Relaxed structures: P-3m1 Sb2Te(0001) on I4/mmm Bi2O2Se(103)

6 cells of Sb2Te(0001) on 3 of Bi2O2Se(103), with [1-210] along [3-1-1]; the film is strained by +2.9% and −1.2% in the plane and −1.0% along its normal. The learned potential PET-MAD placed the film on the substrate, for up to three pairs of terminations. DFT then relaxed up to 6 Å on each side of the interface, with the rest of the substrate held and the rest of the film rigid, and the same atoms of each slab alone.

The strained slab of P-3m1 Sb2Te(0001) alone (36 Sb and 18 Te atoms), relaxed in r2SCAN+rVV10:
54
Lattice="1.9422 8.4443 0 -11.6535 0 0 0 0 28" pbc="T T F"
Sb -10.365 0.871 6.452
Sb -6.157 2.279 6.452
Sb -1.949 3.686 6.452
Sb -9.394 5.093 6.451
Sb -5.185 6.501 6.452
Sb -0.978 7.908 6.452
Sb -1.188 1.317 7.962
Sb -8.633 2.725 7.962
Sb -4.425 4.133 7.963
Sb -0.216 5.539 7.963
Sb -7.662 6.947 7.962
Sb -3.454 8.355 7.962
Sb -7.859 0.326 10.288
Sb -3.651 1.734 10.288
Sb 0.558 3.141 10.288
Sb -6.888 4.548 10.288
Sb -2.68 5.956 10.288
Sb 1.529 7.363 10.288
Sb -10.334 0.768 11.791
Sb -6.126 2.175 11.791
Sb -1.918 3.583 11.791
Sb -9.363 4.99 11.791
Sb -5.155 6.398 11.791
Sb -0.947 7.805 11.791
Te -1.163 1.278 14.313
Te -8.609 2.686 14.313
Te -4.401 4.093 14.313
Te -0.192 5.501 14.313
Te -7.638 6.908 14.313
Te -3.429 8.315 14.313
Sb -7.853 0.329 15.986
Sb -3.644 1.736 15.986
Sb 0.564 3.144 15.986
Sb -6.881 4.551 15.986
Sb -2.673 5.958 15.986
Sb 1.535 7.366 15.986
Te -10.331 0.732 17.889
Te -6.123 2.139 17.889
Te -1.914 3.546 17.889
Te -9.36 4.954 17.889
Te -5.152 6.361 17.889
Te -0.943 7.769 17.889
Sb -1.159 1.163 19.839
Sb -8.604 2.57 19.839
Sb -4.396 3.978 19.839
Sb -0.187 5.385 19.839
Sb -7.633 6.792 19.839
Sb -3.424 8.2 19.839
Te -7.848 0.185 21.495
Te -3.639 1.593 21.495
Te 0.569 3 21.495
Te -6.876 4.408 21.495
Te -2.668 5.815 21.495
Te 1.54 7.222 21.495

The interface (48 Bi, 48 O, 36 Sb, 24 Se and 18 Te atoms), relaxed in r2SCAN+rVV10:
174
Lattice="1.9422 8.4443 0 -11.6535 0 0 0 0 51.84" pbc="T T F"
O -9.74 6.685 6.71
O -5.855 6.685 6.71
O -1.971 6.685 6.71
Bi -9.734 4.446 7.239
Bi -5.85 4.446 7.239
Bi -1.965 4.446 7.239
Se -7.782 1.991 7.504
Se -3.897 1.991 7.504
Se -0.012 1.991 7.504
Bi -7.849 7.522 7.544
Bi -3.964 7.522 7.544
Bi -0.08 7.522 7.544
O -7.789 5.377 8.049
O -3.905 5.377 8.049
O -0.021 5.377 8.049
O -9.721 4.138 9.434
O -5.836 4.138 9.434
O -1.952 4.138 9.434
Bi -9.716 1.848 9.838
Bi -5.831 1.848 9.838
Bi -1.946 1.848 9.838
Se -9.685 7.634 10.068
Se -5.801 7.634 10.068
Se -1.916 7.634 10.068
Bi -7.78 4.982 10.387
Bi -3.896 4.982 10.387
Bi -0.011 4.982 10.387
O -7.777 2.798 10.855
O -3.892 2.798 10.855
O -0.008 2.798 10.855
O -9.711 1.405 12.219
O -5.827 1.405 12.219
O -1.942 1.405 12.219
Bi -7.769 7.597 12.755
Bi -3.884 7.597 12.755
Bi 0 7.597 12.755
Se -9.711 4.957 12.922
Se -5.827 4.957 12.922
Se -1.942 4.957 12.922
Bi -7.769 2.318 13.09
Bi -3.884 2.318 13.09
Bi 0 2.318 13.09
O -7.769 0.065 13.625
O -3.884 0.065 13.625
O 0 0.065 13.625
O -7.769 7.169 15.031
O -3.885 7.169 15.031
O 0 7.169 15.031
Bi -7.769 4.916 15.567
Bi -3.884 4.916 15.567
Bi 0 4.916 15.567
Se -9.711 2.277 15.734
Se -5.827 2.277 15.734
Se -1.942 2.277 15.734
Bi -9.711 8.082 15.901
Bi -5.827 8.082 15.901
Bi -1.942 8.082 15.901
O -9.711 5.829 16.437
O -5.827 5.829 16.437
O -1.942 5.829 16.437
O -7.769 4.489 17.843
O -3.885 4.489 17.843
O 0 4.489 17.843
Bi -7.769 2.236 18.378
Bi -3.884 2.236 18.378
Bi 0 2.236 18.378
Se -7.769 8.041 18.545
Se -3.884 8.041 18.545
Se 0 8.041 18.545
Bi -9.711 5.402 18.713
Bi -5.827 5.402 18.713
Bi -1.942 5.402 18.713
O -9.711 3.149 19.248
O -5.827 3.149 19.248
O -1.942 3.149 19.248
O -7.769 1.809 20.654
O -3.884 1.809 20.654
O 0 1.809 20.654
Bi -9.711 8 21.19
Bi -5.827 8 21.19
Bi -1.942 8 21.19
Se -7.769 5.361 21.357
Se -3.884 5.361 21.357
Se 0 5.361 21.357
Bi -9.711 2.721 21.524
Bi -5.827 2.721 21.524
Bi -1.942 2.721 21.524
O -9.711 0.469 22.06
O -5.827 0.469 22.06
O -1.942 0.469 22.06
O -9.691 7.534 23.432
O -5.832 7.534 23.434
O -1.934 7.53 23.431
Bi -1.9 5.341 23.925
Bi -9.665 5.354 23.925
Bi -5.788 5.355 23.924
Se -7.848 2.674 24.239
Se -3.949 2.669 24.212
Se -0.073 2.662 24.258
Bi -9.675 0.026 24.398
Bi -5.776 0.029 24.418
Bi -1.92 0.026 24.413
O -3.856 6.188 24.839
O 0.027 6.186 24.848
O -7.746 6.198 24.862
O -9.656 4.926 26.227
O -5.787 4.95 26.227
O -1.888 4.909 26.231
Bi -9.49 2.794 26.755
Bi -5.645 2.797 26.757
Bi -1.728 2.781 26.767
Se -9.732 8.261 26.815
Se -5.816 8.275 26.835
Se -1.937 8.312 26.765
Bi -7.693 5.913 27.074
Bi -3.825 5.877 27.052
Bi 0.083 5.864 27.057
O -7.676 3.622 27.614
O -3.853 3.637 27.597
O 0.101 3.596 27.603
Te -10.415 0.489 30.081
Te -6.226 1.808 30.128
Te -1.047 7.479 30.149
Te -2.031 3.275 30.202
Te -9.524 4.736 30.172
Te -5.338 6.04 30.183
Sb -1.188 0.926 31.815
Sb -8.716 2.246 31.792
Sb -4.536 3.67 31.787
Sb -0.287 5.17 31.836
Sb -7.781 6.53 31.84
Sb -3.492 7.931 31.823
Te -6.006 8.377 33.747
Te -3.753 1.286 33.753
Te 0.467 2.7 33.766
Te -6.995 4.157 33.778
Te -2.802 5.528 33.794
Te 1.425 6.948 33.787
Sb -10.436 0.31 35.715
Sb -6.228 1.718 35.715
Sb -2.02 3.125 35.715
Sb -9.465 4.533 35.715
Sb -5.257 5.94 35.715
Sb -1.049 7.347 35.715
Te -1.261 0.768 37.389
Te -8.706 2.176 37.389
Te -4.498 3.583 37.389
Te -0.29 4.99 37.389
Te -7.735 6.398 37.389
Te -3.527 7.805 37.389
Sb -3.745 1.278 39.91
Sb 0.463 2.686 39.91
Sb -6.982 4.093 39.91
Sb -2.774 5.5 39.91
Sb 1.434 6.908 39.91
Sb -6.011 8.315 39.91
Sb -10.433 0.311 41.401
Sb -6.225 1.718 41.401
Sb -2.017 3.126 41.401
Sb -9.462 4.533 41.401
Sb -5.254 5.941 41.401
Sb -1.046 7.348 41.401
Sb -1.255 0.739 43.693
Sb -8.7 2.147 43.693
Sb -4.492 3.554 43.693
Sb -0.284 4.962 43.693
Sb -7.729 6.369 43.693
Sb -3.521 7.776 43.693
Sb -3.735 1.177 45.19
Sb 0.473 2.585 45.19
Sb -6.972 3.992 45.19
Sb -2.764 5.399 45.19
Sb 1.444 6.807 45.19
Sb -6.001 8.214 45.19

The strained slab of P-3m1 Sb2Te(0001) alone (36 Sb and 18 Te atoms), relaxed in r2SCAN+rVV10:
54
Lattice="1.9422 8.4443 0 -11.6535 0 0 0 0 28" pbc="T T F"
Te -10.452 0.451 6.477
Te -6.245 1.858 6.476
Te -2.036 3.265 6.476
Te -9.482 4.673 6.477
Te -5.273 6.08 6.476
Te -1.065 7.488 6.476
Sb -1.262 0.895 8.132
Sb -8.707 2.302 8.132
Sb -4.5 3.709 8.131
Sb -0.292 5.117 8.131
Sb -7.736 6.524 8.132
Sb -3.529 7.932 8.13
Te -3.761 1.314 10.08
Te 0.447 2.722 10.08
Te -6.998 4.129 10.081
Te -2.79 5.537 10.08
Te 1.419 6.944 10.08
Te -6.027 8.351 10.08
Sb -10.442 0.311 12.018
Sb -6.233 1.719 12.018
Sb -2.025 3.126 12.018
Sb -9.471 4.534 12.018
Sb -5.262 5.941 12.018
Sb -1.054 7.348 12.018
Te -1.267 0.769 13.692
Te -8.712 2.177 13.692
Te -4.504 3.584 13.692
Te -0.296 4.991 13.692
Te -7.741 6.399 13.692
Te -3.533 7.806 13.692
Sb -3.751 1.279 16.213
Sb 0.457 2.687 16.213
Sb -6.988 4.094 16.213
Sb -2.78 5.501 16.213
Sb 1.428 6.909 16.213
Sb -6.017 8.316 16.213
Sb -10.439 0.312 17.704
Sb -6.231 1.719 17.704
Sb -2.022 3.127 17.704
Sb -9.468 4.534 17.704
Sb -5.259 5.941 17.704
Sb -1.051 7.349 17.704
Sb -1.261 0.74 19.996
Sb -8.706 2.148 19.996
Sb -4.498 3.555 19.996
Sb -0.29 4.963 19.996
Sb -7.735 6.37 19.996
Sb -3.527 7.777 19.996
Sb -3.74 1.178 21.494
Sb 0.468 2.586 21.494
Sb -6.977 3.993 21.494
Sb -2.769 5.4 21.494
Sb 1.439 6.808 21.494
Sb -6.006 8.215 21.494
